Relaxed structures from a DFT study of interstitial H near the interface of SiO2 on Si0.75Ge0.25(001) strained to Si

They can include metastable forms and reference structures, such as a clean host or a free molecule. Learned potentials proposed many of the starting structures, and made any amorphous part.

A periodic cell (Ge40H13O138Si226, charge +1), relaxed in HSE06:
417
Lattice="10.8886 10.8886 0 -10.8886 10.8886 0 0.5327 0.1803 30.2467" pbc="T T T"
O -8.057 8.195 0.166
O 2.831 8.181 0.181
O -2.556 2.704 0.273
O -2.546 13.593 0.27
Si 1.669 7.089 0.596
Si -6.938 9.319 0.633
Si 3.947 9.31 0.632
Si -6.456 14.943 0.591
Si 4.422 15.013 0.631
Si 1.678 17.986 0.6
Si -1.732 9.099 0.746
Si -9.587 12.176 0.719
Si 1.296 12.152 0.706
Si -3.358 18.257 0.733
Si -1.695 20.007 0.746
Si -3.428 7.37 0.777
Si -3.622 12.443 0.756
Si 7.256 12.447 0.77
Si -1.422 14.656 0.842
Si -1.445 3.777 0.851
Si 2.813 5.339 1.783
Si -5.298 8.202 1.95
Si 5.656 8.204 1.88
Si 2.838 16.31 1.852
Si -2.571 5.515 1.985
Si 0.093 8.181 1.972
Si -8.056 10.92 1.977
Si 2.841 10.921 1.98
Si -2.537 16.406 1.976
Si 0.122 19.093 1.975
Si -2.585 10.84 2.095
Si 8.303 10.842 2.098
Si -5.192 13.634 2.052
Si 5.686 13.653 2.051
Si 0.052 2.601 2.183
Si 0.077 13.49 2.179
Si 4.442 6.54 3.033
Si 1.517 4.051 3.323
Si -6.677 6.782 3.265
Si 1.409 9.608 3.321
Si -6.667 12.284 3.324
Si 4.214 12.302 3.325
Si 1.522 14.96 3.312
Si -3.894 4.144 3.405
Si -1.198 6.804 3.383
Si -4.027 9.549 3.406
Si 6.873 9.531 3.41
Si -9.402 9.552 3.352
Si -3.864 15.018 3.382
Si -1.167 17.696 3.376
Si -1.28 12.183 3.507
Si 9.615 12.167 3.525
H 3.521 7.549 3.868
Ge 0.139 5.401 4.743
Si -8.009 8.171 4.665
Si -2.594 8.187 4.718
Si -8.007 13.63 4.716
Si 2.881 13.654 4.719
Ge 5.537 16.34 4.746
Si -2.568 19.073 4.713
Si -2.579 2.753 4.784
Ge -5.371 10.909 4.787
Ge 5.52 10.918 4.767
Si -2.571 13.641 4.788
Ge -5.301 16.294 4.777
Ge 0.159 16.298 4.756
Ge 0.132 21.709 4.838
Si 2.629 8.407 4.913
Ge 0.095 10.856 4.863
Si -6.725 9.503 6.139
Ge 1.543 17.719 6.135
Si -1.222 4.056 6.177
Ge -3.946 6.838 6.153
Ge 1.471 6.792 6.201
Si -1.291 9.482 6.197
Si 4.188 9.578 6.207
Ge -9.37 12.277 6.159
Ge -3.962 12.299 6.179
Ge 1.517 12.303 6.161
Ge 6.933 12.294 6.181
Si -6.706 14.958 6.156
Si -1.22 14.958 6.171
Si 4.197 14.974 6.158
Ge -3.93 17.745 6.153
Si -1.266 20.37 6.193
Si -2.579 5.427 7.521
Si -5.346 8.199 7.533
Si 5.544 8.194 7.546
Si -8.036 10.867 7.534
Si 8.299 10.882 7.548
Si 5.548 13.651 7.549
Si -2.578 16.317 7.524
Si 2.876 16.335 7.548
Si 0.119 19.041 7.532
Si 0.126 2.727 7.56
Si 2.885 5.44 7.563
Si 0.078 8.17 7.571
Si -2.601 10.89 7.556
Si 2.832 10.915 7.576
Si -5.341 13.65 7.554
Si 0.118 13.63 7.567
Si 1.513 4.064 8.899
Si -1.26 6.79 8.902
Si 4.202 6.838 8.924
Si -3.975 9.536 8.899
Si 1.475 9.518 8.899
Si 6.923 9.539 8.9
Si -6.707 12.273 8.869
Si -1.256 12.267 8.917
Si 4.188 12.299 8.893
Si 9.635 12.263 8.916
Si -3.936 14.973 8.896
Si 1.515 14.964 8.897
Si 6.956 14.969 8.895
Si -1.238 17.686 8.88
Si 4.203 17.725 8.911
Si 1.483 20.399 8.883
Si -2.609 8.165 10.235
Si -2.593 19.05 10.225
Ge 0.117 5.41 10.274
Si 2.842 8.203 10.289
Ge -5.364 10.919 10.27
Ge 0.102 10.87 10.297
Ge 5.527 10.919 10.272
Si -8.008 13.624 10.275
Si -2.595 13.637 10.298
Si 2.875 13.642 10.287
Si 8.296 13.634 10.296
Ge -5.308 16.33 10.29
Ge 0.116 16.302 10.273
Ge 5.578 16.331 10.283
Si 2.846 19.088 10.28
Ge 0.111 21.75 10.286
Si -1.295 9.478 11.642
Si 9.599 9.478 11.637
Si -1.236 4.066 11.697
Ge -3.923 6.83 11.705
Ge 1.508 6.794 11.688
Si -6.73 9.574 11.675
Si 4.162 9.576 11.678
Ge -9.36 12.256 11.677
Ge -4.003 12.309 11.711
Ge 1.53 12.261 11.683
Ge 6.889 12.309 11.713
Si -6.67 14.959 11.685
Si -1.236 14.959 11.696
Si 4.222 14.968 11.691
Ge -3.913 17.722 11.7
Ge 1.511 17.685 11.684
Si 0.143 2.719 13.038
Si 0.041 8.116 13.013
Si -5.349 8.241 12.994
Si 5.546 8.24 12.992
Si -2.665 10.823 12.986
Si 8.227 10.82 12.984
Si 0.141 13.611 13.041
Si 0.043 19.004 13.011
Si -2.557 5.429 13.093
Si 2.915 5.426 13.068
Si -8.033 10.903 13.132
Si 2.856 10.905 13.134
Si -2.556 16.318 13.094
Si 2.913 16.32 13.072
Si -5.363 13.679 13.165
Si 5.526 13.679 13.166
Si -1.282 12.18 14.242
Si 9.608 12.179 14.241
Si 1.421 9.439 14.317
Si 1.421 20.327 14.316
Si 1.551 4.048 14.396
Si 4.261 6.889 14.364
Si -4.017 9.527 14.417
Si 6.874 9.527 14.416
Si 1.551 14.939 14.397
Si 4.257 17.781 14.37
Si -1.253 6.805 14.489
Si -3.916 15.025 14.497
Si 6.973 15.024 14.497
Si -1.251 17.694 14.488
Si -6.718 12.311 14.555
Si 4.172 12.311 14.557
Si 0.006 10.762 15.584
Si 10.895 10.761 15.583
Si 2.805 8.16 15.699
Si -2.516 13.539 15.685
Si 8.373 13.537 15.684
Si 2.803 19.053 15.704
Ge 0.201 5.412 15.791
Ge -5.121 5.752 15.836
Ge 5.768 5.752 15.836
Si -2.635 8.219 15.797
Si 8.256 8.218 15.796
Ge 0.201 16.302 15.793
Si 3.009 2.972 15.942
Ge -5.315 10.918 15.893
Ge 5.575 10.916 15.893
Si 3.008 13.86 15.943
O 1.062 0.898 16.3
O 1.06 11.788 16.301
Si -0.818 3.626 16.957
Si -0.819 14.516 16.959
Si 4.199 4.607 17.069
Si 1.806 6.574 17.105
Si -6.932 9.62 17.093
Si 3.958 9.615 17.091
Si -1.483 9.76 17.077
Si 9.406 9.759 17.077
Si -3.596 12.057 17.134
Si 7.294 12.055 17.133
Si 4.199 15.495 17.07
Si 1.807 17.463 17.108
Si 0.799 2.019 17.44
O 2.306 2.633 17.439
Si 0.798 12.908 17.442
O 2.305 13.522 17.441
Ge -3.958 7.184 17.502
Ge 6.932 7.184 17.503
O 3.018 5.607 17.63
O -2.526 10.912 17.624
O 8.363 10.91 17.625
O 3.018 16.495 17.631
H 3.023 10.545 17.778
H -7.865 10.554 17.779
H -1.263 4.01 18.307
O -5.873 14.874 18.33
H -1.267 14.901 18.308
O 5.015 14.873 18.33
O 1.088 7.219 18.41
O -0.905 8.965 18.387
O -4.09 12.917 18.425
O 6.799 12.915 18.424
O 1.089 18.104 18.415
O -0.904 19.852 18.387
Si -5.555 8.576 18.617
Si 5.335 8.575 18.617
O 0.294 1.243 18.763
O 0.296 12.132 18.767
O -3.349 4.482 19.139
Si -4.577 14.305 19.096
Si 6.313 14.303 19.094
O -3.351 15.372 19.144
O -1.304 6.43 19.186
Si -0.264 7.683 19.15
O -1.305 17.318 19.188
Si -0.264 18.571 19.152
Si -2.88 6.029 19.378
Si -2.88 16.919 19.382
O -4.959 9.866 19.455
O 5.925 9.87 19.453
O -6.133 7.549 19.764
O 4.765 7.546 19.767
Si 0.024 1.266 20.352
Si 0.027 12.155 20.356
O 0.157 8.168 20.631
O -5.061 14.008 20.59
O 5.833 14.007 20.59
O 0.155 19.055 20.634
O -1.557 12.096 20.734
O 9.328 12.097 20.729
O 0.666 2.632 20.889
O 0.667 13.522 20.892
O -3.139 6.324 20.964
Si -5.249 10.423 20.953
Si 5.635 10.427 20.951
O -10.193 10.804 20.957
O 0.699 10.804 20.96
O -6.243 11.689 21.012
O 4.64 11.692 21.009
O -3.138 17.216 20.969
O -7.639 13.867 21.246
O 3.252 13.876 21.237
Si -6.317 7.686 21.372
Si 4.576 7.687 21.374
Si -6.18 13.242 21.457
Si 4.707 13.246 21.454
O 1.595 4.986 21.633
Si 0.046 9.462 21.591
O -3.848 10.908 21.564
O 7.036 10.913 21.561
O 1.594 15.877 21.639
Si 0.041 20.352 21.59
O 3.055 7.278 21.724
O 3.05 18.172 21.726
Si 1.776 3.366 21.791
O -5.95 9.214 21.78
O 4.934 9.218 21.778
O -1.533 9.729 21.842
O 9.349 9.73 21.835
Si -2.294 11.155 21.839
Si 8.59 11.157 21.834
Si 1.779 14.257 21.791
O -5.351 6.697 22.195
O 5.543 6.705 22.206
Si -3.862 6.119 22.404
Si -3.858 17.012 22.41
Si 2.336 6.091 22.549
Si 2.331 16.986 22.554
O -3.906 4.564 22.868
O -3.904 15.456 22.871
O 0.784 9.179 22.989
O -5.672 13.425 22.984
O 5.208 13.429 22.983
O 0.776 20.075 22.99
O 1.503 2.843 23.29
O 3.472 5.261 23.347
O -2.154 11.842 23.285
O 8.733 11.842 23.28
O 1.517 13.728 23.29
O 3.47 16.164 23.355
O -3.157 6.965 23.591
O -3.148 17.855 23.598
O 1.35 6.718 23.654
O 1.337 17.612 23.653
Si -4.684 14.395 23.822
Si 6.2 14.395 23.822
H 1.946 3.254 24.035
H 1.96 14.139 24.035
Si 0.673 8.088 24.167
Si 0.671 18.986 24.171
O -0.855 7.767 24.487
O -0.856 18.675 24.508
Si -2.798 12.104 24.731
Si 8.087 12.102 24.725
O -3.681 13.456 24.668
O 7.201 13.452 24.664
Si 3.921 5.125 24.879
Si -2.289 7.231 24.926
O -5.558 15.242 24.89
O 5.332 15.245 24.891
Si 3.922 16.016 24.884
Si -2.287 18.126 24.938
O -3.7 10.817 25.172
O 7.187 10.813 25.165
O 1.373 8.655 25.489
O 2.745 15.109 25.544
O 1.387 19.55 25.485
O 2.743 4.231 25.551
O 4.061 6.577 25.554
O 4.061 17.462 25.573
O -2.14 5.833 25.746
O -1.567 12.345 25.749
O 9.317 12.345 25.743
O -2.129 16.726 25.753
O -2.924 8.375 25.889
O 7.952 8.374 25.902
O -5.438 8.83 25.962
O 5.441 8.832 25.967
H -8.026 10.626 26.09
H 2.846 10.618 26.106
Si -3.995 9.558 26.155
Si 6.883 9.564 26.156
O 0.762 2.702 26.385
O 0.768 13.58 26.396
Si -8.724 9.463 26.648
Si -6.34 7.667 26.658
Si 4.542 7.661 26.652
Si 2.151 9.45 26.656
Si 2.04 3.571 26.843
Si 2.038 14.469 26.843
Si -0.731 2.25 26.859
Si -0.725 13.132 26.868
O -1.525 3.624 27.212
Si -1.906 5.203 27.215
O -1.513 14.512 27.219
Si -1.904 16.089 27.221
O -7.636 8.414 27.278
O 3.243 8.399 27.278
O -7.76 13.505 27.554
O 3.128 13.534 27.577
O -5.581 15.027 27.636
O -3.947 10.165 27.666
O 6.916 10.191 27.66
O 5.317 15.05 27.662
O 1.637 4.764 27.846
O -5.491 6.843 27.777
O 5.386 6.823 27.766
O 1.096 9.959 27.777
O 1.624 15.681 27.816
O 1.106 20.872 27.761
O -0.689 6.032 27.925
O -5.504 12.313 27.93
O 5.369 12.351 27.997
O -3.283 16.259 28.04
O -0.706 16.926 27.951
O -0.536 1.203 28.087
O -3.271 5.39 28.052
O -0.534 12.079 28.095
Si -6.3 13.687 28.21
Si 4.576 13.732 28.255
Si -4.863 16.325 28.309
Si 6.037 16.349 28.331
Si -4.721 11.122 28.712
Si 6.155 11.135 28.727
Si 0.585 5.531 28.792
Si 0.14 10.773 28.79
Si 11.046 10.795 28.782
Si 0.587 16.428 28.794
O -0.959 9.753 29.421
O 9.955 9.773 29.421
O 1.392 6.732 29.519
O 1.395 17.621 29.525
H -3.168 7.308 29.59
O -5.77 10.218 29.553
O 5.106 10.213 29.555
H -3.117 18.182 29.553
O 7.222 11.826 29.715
O -3.668 11.852 29.69
O -6.429 13.956 29.804
O 4.41 14.04 29.839
O 0.022 4.485 29.875
O 0.043 15.356 29.864
O -5.113 16.225 29.918
O 5.792 16.26 29.94
H 2.391 2.443 30.027
H 2.392 13.272 29.986
O 0.967 11.237 30.097
O -9.897 11.275 30.076

A periodic cell (Ge40H13O138Si226, net moment 1 μB), relaxed in HSE06:
417
Lattice="10.8886 10.8886 0 -10.8886 10.8886 0 0.5327 0.1803 30.2467" pbc="T T T"
O -8.053 8.197 0.167
O 2.829 8.172 0.164
O -2.56 2.7 0.275
O -2.543 13.59 0.272
Si 1.672 7.077 0.596
Si -6.935 9.323 0.635
Si 3.954 9.288 0.632
Si -6.464 14.936 0.587
Si 4.43 15.011 0.64
Si 1.683 17.987 0.608
Si 1.323 1.313 0.733
Si 1.309 12.137 0.723
Si -3.329 18.267 0.711
Si -1.675 20.011 0.745
Si -3.418 7.372 0.788
Si -1.717 9.096 0.762
Si -3.627 12.445 0.762
Si 7.256 12.44 0.777
Si -1.447 3.774 0.854
Si -1.421 14.654 0.85
Si 2.807 5.31 1.749
Si 5.663 8.158 1.85
Si 2.843 16.309 1.857
Si -2.565 5.514 1.995
Si -5.294 8.207 1.954
Si 0.114 8.181 1.986
Si -8.046 10.927 1.985
Si 2.843 10.893 1.993
Si -2.54 16.409 1.972
Si 0.13 19.096 1.985
Si -2.579 10.843 2.098
Si 8.297 10.83 2.104
Si -5.19 13.647 2.055
Si 5.686 13.645 2.061
Si 0.045 2.6 2.193
Si 0.08 13.483 2.182
Si 4.516 6.425 2.891
Si 1.515 4.059 3.316
Si -6.673 6.785 3.268
Si -6.656 12.291 3.327
Si 4.215 12.287 3.329
Si 1.524 14.956 3.316
Si -3.892 4.141 3.409
Si -1.185 6.802 3.389
Si 6.852 9.507 3.395
Si -9.394 9.557 3.357
Si -4.021 9.553 3.411
Si 1.434 9.583 3.359
Si -3.856 15.016 3.389
Si -1.169 17.695 3.375
Si -1.27 12.175 3.518
Si 9.605 12.162 3.528
H 3.591 7.476 3.957
Si -8.004 8.174 4.67
Si -2.587 8.188 4.72
Si -8.006 13.639 4.712
Si 2.882 13.646 4.721
Ge -5.311 16.292 4.739
Ge 5.539 16.34 4.749
Si -2.579 19.068 4.71
Si -2.579 2.753 4.793
Ge 0.157 5.411 4.758
Ge -5.366 10.915 4.792
Ge 5.514 10.896 4.774
Si -2.558 13.639 4.783
Ge 0.159 16.298 4.755
Ge 0.13 21.71 4.84
Si 2.688 8.366 4.904
Ge 0.105 10.844 4.856
Si -6.72 9.507 6.142
Si -6.705 14.975 6.147
Ge -3.957 17.741 6.139
Ge 1.543 17.72 6.135
Si -1.218 4.063 6.176
Ge -3.943 6.841 6.154
Ge 1.472 6.823 6.212
Si -1.286 9.485 6.2
Si 4.16 9.586 6.224
Ge -9.369 12.284 6.154
Ge -3.955 12.307 6.179
Ge 1.513 12.297 6.164
Ge 6.925 12.287 6.177
Si -1.221 14.959 6.173
Si 4.196 14.972 6.157
Si -1.274 20.367 6.187
Si -2.578 5.43 7.524
Si -5.343 8.201 7.535
Si 5.537 8.205 7.539
Si -8.038 10.872 7.532
Si 8.297 10.883 7.546
Si -5.347 13.658 7.545
Si -2.59 16.325 7.512
Si 2.876 16.335 7.548
Si 0.115 19.043 7.528
Si 0.127 2.731 7.56
Si 2.876 5.448 7.555
Si 0.071 8.167 7.579
Si -2.6 10.893 7.555
Si 2.838 10.931 7.59
Si 0.12 13.633 7.566
Si 5.547 13.65 7.551
Si 1.515 4.07 8.896
Si -1.269 6.798 8.91
Si 4.199 6.842 8.916
Si -3.974 9.539 8.901
Si 1.473 9.523 8.897
Si 6.918 9.539 8.897
Si -6.707 12.279 8.865
Si -1.256 12.271 8.917
Si 4.181 12.316 8.906
Si 9.634 12.265 8.912
Si -3.939 14.977 8.89
Si 1.515 14.967 8.899
Si 6.955 14.971 8.893
Si -1.246 17.688 8.873
Si 4.203 17.726 8.911
Si 1.48 20.401 8.879
Si -2.615 8.167 10.244
Si -2.596 19.054 10.223
Ge 0.115 5.413 10.272
Si 2.841 8.207 10.284
Ge -5.367 10.922 10.268
Ge 0.101 10.872 10.297
Ge 5.525 10.924 10.27
Si -8.01 13.628 10.273
Si -2.598 13.641 10.294
Si 8.295 13.636 10.295
Si 2.875 13.656 10.3
Ge -5.312 16.335 10.284
Ge 0.111 16.306 10.267
Ge 5.577 16.332 10.285
Si 2.844 19.091 10.278
Ge 0.108 21.752 10.284
Si -1.297 9.483 11.645
Si 9.597 9.481 11.637
Si -1.238 4.07 11.696
Ge -3.929 6.833 11.71
Ge 1.507 6.798 11.684
Ge 6.972 6.835 11.696
Si -6.732 9.577 11.673
Si 4.159 9.579 11.675
Ge -9.361 12.258 11.675
Ge -4.004 12.312 11.709
Ge 1.527 12.265 11.683
Ge 6.887 12.312 11.713
Si -6.67 14.963 11.682
Si -1.239 14.962 11.694
Si 4.22 14.978 11.701
Ge 1.507 17.687 11.681
Si 0.142 2.721 13.037
Si 0.04 8.118 13.012
Si -5.354 8.245 12.997
Si 5.544 8.243 12.989
Si -2.667 10.827 12.987
Si 8.226 10.824 12.984
Si 0.138 13.615 13.041
Si 0.041 19.007 13.01
Si -2.559 5.431 13.093
Si 2.913 5.429 13.066
Si -8.036 10.906 13.131
Si 2.854 10.908 13.133
Si -2.558 16.321 13.091
Si 2.909 16.329 13.077
Si -5.365 13.682 13.163
Si 5.525 13.682 13.168
Si -1.284 12.184 14.244
Si 9.607 12.182 14.242
Si 1.419 9.442 14.316
Si 1.419 20.33 14.316
Si 1.55 4.051 14.394
Si 4.258 6.892 14.361
Si -4.02 9.531 14.417
Si 6.872 9.53 14.415
Si 1.548 14.943 14.398
Si 4.252 17.789 14.375
Si -1.255 6.808 14.488
Si -3.918 15.027 14.494
Si 6.972 15.027 14.498
Si -1.253 17.696 14.487
Si -6.72 12.314 14.553
Si 4.169 12.313 14.558
Si 0.004 10.764 15.584
Si 10.893 10.764 15.584
Si 2.803 8.163 15.698
Si -2.519 13.542 15.686
Si 8.371 13.539 15.686
Si 2.799 19.059 15.709
Ge 0.199 5.414 15.79
Ge -5.125 5.754 15.835
Ge 5.766 5.754 15.833
Si -2.638 8.221 15.796
Si 8.255 8.221 15.795
Ge 0.198 16.306 15.794
Si 3.008 2.975 15.94
Ge -5.317 10.923 15.893
Ge 5.573 10.918 15.893
Si 3.005 13.863 15.943
O 1.062 0.895 16.306
O 1.057 11.785 16.31
Si -0.819 3.628 16.957
Si -0.822 14.519 16.96
Si 4.198 4.61 17.067
Si 1.805 6.575 17.102
Si -6.932 9.625 17.097
Si 3.958 9.614 17.091
Si -1.487 9.761 17.076
Si 9.404 9.76 17.076
Si -3.598 12.059 17.134
Si 7.292 12.055 17.133
Si 4.196 15.497 17.07
Si 1.805 17.466 17.108
Si 0.799 2.022 17.44
O 2.305 2.635 17.439
Si 0.795 12.912 17.444
O 2.302 13.525 17.442
Ge -3.962 7.185 17.501
Ge 6.932 7.184 17.499
O 3.017 5.61 17.631
O -2.528 10.915 17.627
O 8.362 10.912 17.628
O 3.016 16.498 17.634
H 3.026 10.542 17.785
H -7.859 10.555 17.796
H -1.26 4.01 18.31
O -5.875 14.877 18.328
H -1.267 14.9 18.311
O 5.012 14.874 18.331
O 1.086 7.22 18.409
O -0.908 8.967 18.388
O -4.091 12.919 18.428
O 6.796 12.915 18.426
O 1.089 18.105 18.419
O -0.905 19.854 18.388
Si -5.556 8.576 18.617
Si 5.336 8.571 18.615
O 0.298 1.249 18.768
O 0.294 12.141 18.773
O -3.353 4.482 19.141
Si -0.267 7.683 19.147
Si -4.581 14.307 19.095
Si 6.309 14.303 19.093
O -3.354 15.374 19.149
O -1.307 6.43 19.185
O -1.305 17.318 19.187
Si -0.266 18.571 19.151
Si -2.883 6.03 19.377
Si -2.882 16.921 19.381
O -4.957 9.863 19.462
O 5.924 9.865 19.454
O -6.139 7.55 19.764
O 4.768 7.541 19.767
Si 0.023 1.264 20.354
Si 0.024 12.152 20.36
O 0.155 8.164 20.63
O -5.067 14.008 20.589
O 5.827 14.006 20.589
O 0.152 19.053 20.634
O -1.561 12.09 20.737
O 9.326 12.092 20.726
O 0.66 2.628 20.902
O 0.662 13.516 20.908
O -3.14 6.323 20.965
Si -5.249 10.419 20.959
Si 5.634 10.421 20.951
O -10.194 10.802 20.956
O 0.697 10.8 20.959
O -6.242 11.686 21.017
O 4.641 11.688 21.011
O -3.135 17.221 20.969
O 3.249 13.868 21.246
O -7.643 13.859 21.252
Si -6.321 7.683 21.371
Si 4.578 7.681 21.374
Si -6.181 13.241 21.46
Si 4.707 13.242 21.456
O 1.592 4.982 21.634
Si 0.046 9.457 21.591
O -3.849 10.901 21.573
O 7.036 10.906 21.561
O 1.593 15.871 21.641
Si 0.041 20.35 21.59
O 3.058 7.27 21.722
O 3.046 18.167 21.727
Si 1.773 3.363 21.798
O -5.954 9.21 21.783
O 4.934 9.213 21.779
O -1.533 9.724 21.846
O 9.35 9.728 21.84
Si -2.295 11.149 21.845
Si 8.589 11.153 21.834
Si 1.778 14.253 21.801
O -5.356 6.691 22.191
O 5.545 6.7 22.206
Si -3.866 6.117 22.403
Si -3.853 17.011 22.411
Si 2.339 6.085 22.55
Si 2.33 16.981 22.556
O -3.907 4.561 22.867
O -3.894 15.452 22.863
O 0.788 9.175 22.986
O -5.668 13.426 22.984
O 5.213 13.423 22.983
O 0.781 20.073 22.987
O 1.504 2.845 23.299
O 3.472 5.249 23.342
O -2.15 11.838 23.289
O 8.731 11.845 23.276
O 1.518 13.73 23.301
O 3.469 16.161 23.358
O -3.165 6.965 23.589
O 1.33 17.608 23.65
O -3.146 17.852 23.6
O 1.357 6.716 23.656
Si -4.677 14.396 23.819
Si 6.202 14.391 23.823
H 1.947 3.256 24.045
H 1.962 14.142 24.046
Si 0.673 8.084 24.166
Si 0.672 18.985 24.17
O -0.857 7.756 24.468
O -0.858 18.685 24.504
Si -2.793 12.103 24.736
Si 8.093 12.102 24.726
O -3.676 13.455 24.664
O 7.204 13.451 24.665
Si 3.927 5.127 24.875
Si -2.289 7.228 24.921
O 5.33 15.24 24.89
O -5.548 15.252 24.879
Si 3.922 16.014 24.888
Si -2.284 18.125 24.941
O -3.695 10.817 25.178
O 7.198 10.812 25.168
O 4.063 6.587 25.531
O 1.362 8.653 25.491
O 2.744 15.11 25.547
O 1.396 19.545 25.479
O 2.755 4.232 25.557
O 4.068 17.461 25.571
O -2.142 5.83 25.739
O -1.56 12.345 25.749
O 9.332 12.348 25.731
O -2.114 16.725 25.75
O -2.913 8.376 25.884
O 7.952 8.371 25.905
O -5.428 8.825 25.961
O 5.443 8.836 25.962
H -8.007 10.615 26.065
H 2.84 10.612 26.099
Si -3.986 9.556 26.161
Si 6.886 9.564 26.162
O 0.771 2.711 26.378
O 0.774 13.578 26.402
Si 4.544 7.66 26.641
Si -8.712 9.464 26.637
Si -6.331 7.665 26.659
Si 2.147 9.446 26.657
Si -0.721 2.255 26.851
Si 2.052 3.571 26.851
Si -0.721 13.129 26.874
Si 2.041 14.47 26.852
O -1.525 3.624 27.198
Si -1.902 5.203 27.21
O -1.509 14.509 27.216
Si -1.899 16.086 27.221
O -7.629 8.414 27.272
O 3.243 8.394 27.267
O -7.751 13.497 27.554
O 3.134 13.536 27.579
O -5.576 15.014 27.604
O 5.388 6.812 27.742
O -3.934 10.152 27.672
O 6.916 10.19 27.663
O 5.323 15.049 27.661
O 1.12 20.887 27.74
O -5.486 6.839 27.777
O 1.095 9.957 27.778
O 1.627 15.683 27.82
O 1.644 4.76 27.854
O -0.681 6.028 27.909
O -5.49 12.293 27.893
O -3.266 5.39 28.048
O 5.373 12.35 27.993
O -3.285 16.254 28.023
O -0.702 16.922 27.952
O -0.526 1.211 28.077
O -0.534 12.072 28.096
Si -6.279 13.671 28.194
Si 4.582 13.731 28.259
Si -4.867 16.312 28.293
Si 6.044 16.346 28.336
Si -4.714 11.119 28.71
Si 6.15 11.131 28.734
Si 0.586 5.532 28.794
Si 0.143 10.769 28.8
Si 11.077 10.816 28.775
Si 0.589 16.426 28.803
O -0.953 9.747 29.431
O 9.996 9.798 29.428
O 1.379 6.741 29.513
O -5.768 10.217 29.549
O 5.093 10.213 29.549
O 1.397 17.62 29.531
H -3.055 18.178 29.526
H -3.16 7.31 29.602
O 7.217 11.824 29.72
O -3.667 11.856 29.687
O -6.368 13.918 29.786
O 4.418 14.043 29.84
O 0.009 4.483 29.868
O 0.045 15.348 29.865
O -5.125 16.212 29.892
O 5.8 16.257 29.942
O -9.835 11.316 30.035
H 2.41 13.258 30.004
H 2.43 2.502 30.087
O 0.973 11.239 30.098
